Relaxed structures: Imm2 SrSi6N8(010) on Fd-3m C(100)

1 cell of SrSi6N8(010) on 6 of C(100), with [001] along [011]; the film is strained by +4.7% and −4.0% in the plane and +0.4% along its normal. The learned potential PET-MAD placed the film on the substrate, for up to three pairs of terminations. DFT then relaxed up to 6 Å on each side of the interface, with the rest of the substrate held and the rest of the film rigid, and the same atoms of each slab alone.

The strained slab of Imm2 SrSi6N8(010) alone (32 N, 24 Si and 4 Sr atoms), relaxed in r2SCAN+rVV10:
60
Lattice="5.0329 0 0 0 7.5494 0 0 0 30.72" pbc="T T F"
N 4.033 2.224 6.729
N 1.53 3.699 6.685
N 4.033 5.175 6.73
Si 0.581 2.327 7.143
Si 0.581 5.072 7.145
Si 3.257 3.699 7.155
Sr 3.452 7.474 8.286
N 1.191 1.428 8.388
N 1.19 5.968 8.391
Si 3.287 3.697 9.509
Si 0.841 2.133 9.896
Si 0.841 5.261 9.898
N 1.602 3.697 10.076
N 4.13 2.312 10.193
N 4.13 5.081 10.196
N 1.621 1.308 11.215
N 1.62 6.084 11.218
N 4.156 7.472 11.332
Si 3.371 1.473 11.531
Si 3.371 5.921 11.533
Si 0.799 7.472 11.867
N 3.667 2.141 13.031
Sr 0.928 3.698 13.033
N 3.667 5.255 13.034
Si 0.796 7.474 14.199
Si 3.363 1.475 14.527
Si 3.361 5.926 14.528
N 4.143 7.475 14.73
N 1.615 1.312 14.857
N 1.612 6.085 14.858
N 4.131 2.308 15.864
N 4.128 5.088 15.864
N 1.63 3.696 15.991
Si 0.847 2.148 16.193
Si 0.844 5.245 16.192
Si 3.316 3.697 16.521
N 1.151 1.481 17.689
N 1.15 5.916 17.685
Sr 3.445 7.473 17.688
Si 3.313 3.699 18.854
Si 0.85 2.152 19.182
Si 0.851 5.246 19.179
N 1.635 3.698 19.38
N 4.133 2.314 19.504
N 4.132 5.087 19.502
N 1.608 1.311 20.521
N 1.609 6.088 20.518
N 4.119 7.473 20.649
Si 3.352 1.485 20.814
Si 3.352 5.913 20.814
Si 0.777 7.474 21.198
N 3.704 2.196 22.325
N 3.707 5.207 22.326
Sr 0.912 3.702 22.423
Si 3.094 1.3 23.564
Si 3.094 6.101 23.566
Si 0.745 7.474 23.573
N 1.521 1.403 24.006
N 1.52 5.996 24.008
N 4.042 7.476 24.018
